Relaxed structures: I41/amd LuVO4(100) on I41/amd YVO4(100)

1 cell of LuVO4(100) on 1 of YVO4(100), with [001] along [001]; the film is strained by +2.3% and +1.4% in the plane and −0.7% along its normal. The learned potential PET-MAD placed the film on the substrate, for up to three pairs of terminations. DFT then relaxed up to 6 Å on each side of the interface, with the rest of the substrate held and the rest of the film rigid, and the same atoms of each slab alone.

The interface (12 Lu, 96 O, 24 V and 12 Y atoms), relaxed in r2SCAN+rVV10:
144
Lattice="6.2837 0 0 0 7.1039 0 0 0 56" pbc="T T F"
O 5.881 0.001 7.469
O 5.119 3.547 7.468
O 3.581 1.297 8.603
O 1.136 2.249 8.602
O 1.136 4.851 8.597
O 3.584 5.801 8.6
V 6.276 3.55 8.654
V 4.726 7.101 8.657
Y 3.182 3.549 8.794
Y 1.534 7.101 8.793
O 5.217 3.552 10.032
O 5.785 7.098 10.034
O 2.678 3.553 10.97
O 2.038 7.1 10.971
V 3.14 0 12.282
O 4.229 1.308 12.285
O 0.488 2.243 12.285
V 1.575 3.552 12.281
Y 4.727 3.552 12.256
O 0.484 4.859 12.286
O 4.228 5.795 12.29
Y 6.272 7.103 12.258
O 2.048 0 13.587
O 2.665 3.552 13.587
O 5.807 0 14.512
O 5.189 3.552 14.512
Y 1.571 0 15.825
V 4.713 0 15.825
O 3.619 1.313 15.825
O 1.094 2.239 15.825
V 0 3.552 15.825
Y 3.142 3.552 15.825
O 1.094 4.865 15.825
O 3.619 5.79 15.825
O 5.807 0 17.139
O 5.189 3.552 17.139
O 2.048 0 18.064
O 2.665 3.552 18.064
Y 0 0 19.377
V 3.142 0 19.377
O 4.236 1.313 19.377
O 0.477 2.239 19.377
V 1.571 3.552 19.377
Y 4.713 3.552 19.377
O 0.477 4.865 19.377
O 4.236 5.79 19.377
O 2.048 0 20.691
O 2.665 3.552 20.691
O 5.807 0 21.616
O 5.189 3.552 21.616
Y 1.572 0 22.931
V 4.713 0 22.924
O 3.622 1.31 22.928
O 1.09 2.241 22.928
Y 3.14 3.552 22.932
V 6.282 3.552 22.925
O 1.09 4.862 22.928
O 3.622 5.793 22.928
O 5.804 -0.001 24.234
O 5.191 3.552 24.234
O 2.662 3.551 25.179
O 2.048 7.102 25.179
O 4.228 1.309 26.48
O 0.482 2.241 26.479
V 1.573 3.551 26.491
Y 4.712 3.551 26.474
O 0.482 4.861 26.48
O 4.228 5.793 26.48
V 3.138 7.103 26.491
Y 6.282 7.103 26.474
O 2.662 3.55 27.808
O 2.048 7.103 27.808
O 5.179 3.55 28.698
O 5.814 7.103 28.698
O 3.601 1.321 29.971
O 1.108 2.228 29.971
V 0.024 3.55 29.983
Lu 3.168 3.55 29.968
O 1.108 4.873 29.972
O 3.601 5.78 29.971
Lu 1.54 7.102 29.968
V 4.685 7.102 29.982
O 5.18 3.55 31.273
O 5.812 7.102 31.273
O 2.669 3.55 32.114
O 2.039 7.102 32.113
O 4.242 1.319 33.415
O 0.465 2.228 33.415
V 1.548 3.55 33.411
Lu 4.678 3.55 33.411
O 0.465 4.87 33.413
O 4.243 5.781 33.413
Lu 0.03 7.101 33.411
V 3.159 7.101 33.411
O 2.682 3.552 34.7
O 2.025 7.099 34.7
O 5.167 3.551 35.552
O 5.825 7.101 35.551
O 3.579 1.286 36.85
O 1.123 2.259 36.849
Lu 3.156 3.549 36.851
V 0.011 3.55 36.851
O 1.125 4.841 36.853
O 3.586 5.812 36.852
Lu 1.552 7.101 36.851
V 4.697 7.103 36.851
O 5.167 3.547 38.15
O 5.824 0 38.15
O 2.683 3.55 39.002
O 2.025 7.103 39.002
O 4.267 1.289 40.303
O 0.444 2.26 40.302
Lu 4.694 3.549 40.301
V 1.555 3.551 40.301
O 0.438 4.838 40.3
O 4.265 5.811 40.299
Lu 0.014 7.101 40.301
V 3.152 7.102 40.301
O 2.682 3.552 41.6
O 2.025 7.099 41.6
O 5.167 3.551 42.452
O 5.825 7.101 42.451
O 3.621 1.315 43.743
O 1.084 2.228 43.74
V 0.005 3.549 43.744
O 1.086 4.868 43.746
O 3.626 5.782 43.745
V 4.705 7.102 43.745
Lu 3.142 3.552 43.773
Lu 1.571 7.102 43.773
O 5.169 3.545 45.045
O 5.824 7.101 45.046
O 2.65 3.546 45.926
O 2.063 7.1 45.927
Lu 4.648 3.55 47.15
Lu 0.065 7.101 47.15
O 4.28 1.308 47.345
O 0.435 2.235 47.344
V 1.567 3.548 47.297
O 0.431 4.858 47.34
O 4.277 5.787 47.343
V 3.146 7.101 47.298
O 2.743 3.552 48.468
O 1.968 7.098 48.467

The strained slab of I41/amd LuVO4(100) alone (12 Lu, 48 O and 12 V atoms), relaxed in r2SCAN+rVV10:
72
Lattice="6.2837 0 0 0 7.1039 0 0 0 33.6" pbc="T T F"
O 5.103 3.547 6.958
O 5.885 7.099 6.958
O 3.564 1.31 8.083
O 1.14 2.232 8.083
V 0.002 3.547 8.125
O 1.14 4.862 8.083
O 3.565 5.784 8.083
V 4.703 7.099 8.125
Lu 3.213 3.547 8.266
Lu 1.491 7.099 8.266
O 5.192 3.547 9.489
O 5.796 7.1 9.489
O 2.689 3.547 10.346
O 2.015 7.099 10.346
O 4.234 1.316 11.644
O 0.469 2.227 11.644
V 1.55 3.547 11.638
Lu 4.694 3.547 11.619
O 0.468 4.868 11.642
O 4.235 5.779 11.642
Lu 0.01 7.099 11.619
V 3.154 7.099 11.638
O 2.68 3.55 12.924
O 2.023 7.097 12.923
O 5.164 3.548 13.775
O 5.822 7.099 13.775
O 3.577 1.284 15.073
O 1.12 2.256 15.073
V 0.008 3.548 15.074
Lu 3.153 3.547 15.074
O 1.122 4.839 15.076
O 3.583 5.81 15.075
Lu 1.55 7.099 15.074
V 4.695 7.101 15.074
O 5.165 3.545 16.373
O 5.822 7.102 16.374
O 2.68 3.547 17.225
O 2.022 7.1 17.226
O 4.264 1.287 18.526
O 0.442 2.258 18.526
V 1.553 3.549 18.524
Lu 4.692 3.547 18.524
O 0.435 4.836 18.523
O 4.262 5.809 18.523
Lu 0.011 7.099 18.524
V 3.15 7.1 18.524
O 2.68 3.55 19.824
O 2.023 7.097 19.823
O 5.164 3.548 20.675
O 5.822 7.099 20.675
O 3.619 1.313 21.967
O 1.081 2.226 21.964
V 0.003 3.547 21.967
Lu 3.139 3.55 21.997
O 1.084 4.866 21.97
O 3.623 5.78 21.969
Lu 1.569 7.1 21.997
V 4.702 7.1 21.969
O 5.167 3.543 23.268
O 5.822 7.099 23.27
O 2.648 3.544 24.15
O 2.06 7.098 24.15
Lu 4.646 3.547 25.373
Lu 0.062 7.099 25.373
V 1.565 3.546 25.52
V 3.143 7.099 25.521
O 4.277 1.306 25.568
O 0.432 2.233 25.567
O 0.428 4.856 25.563
O 4.275 5.784 25.567
O 2.74 3.55 26.691
O 1.965 7.096 26.69
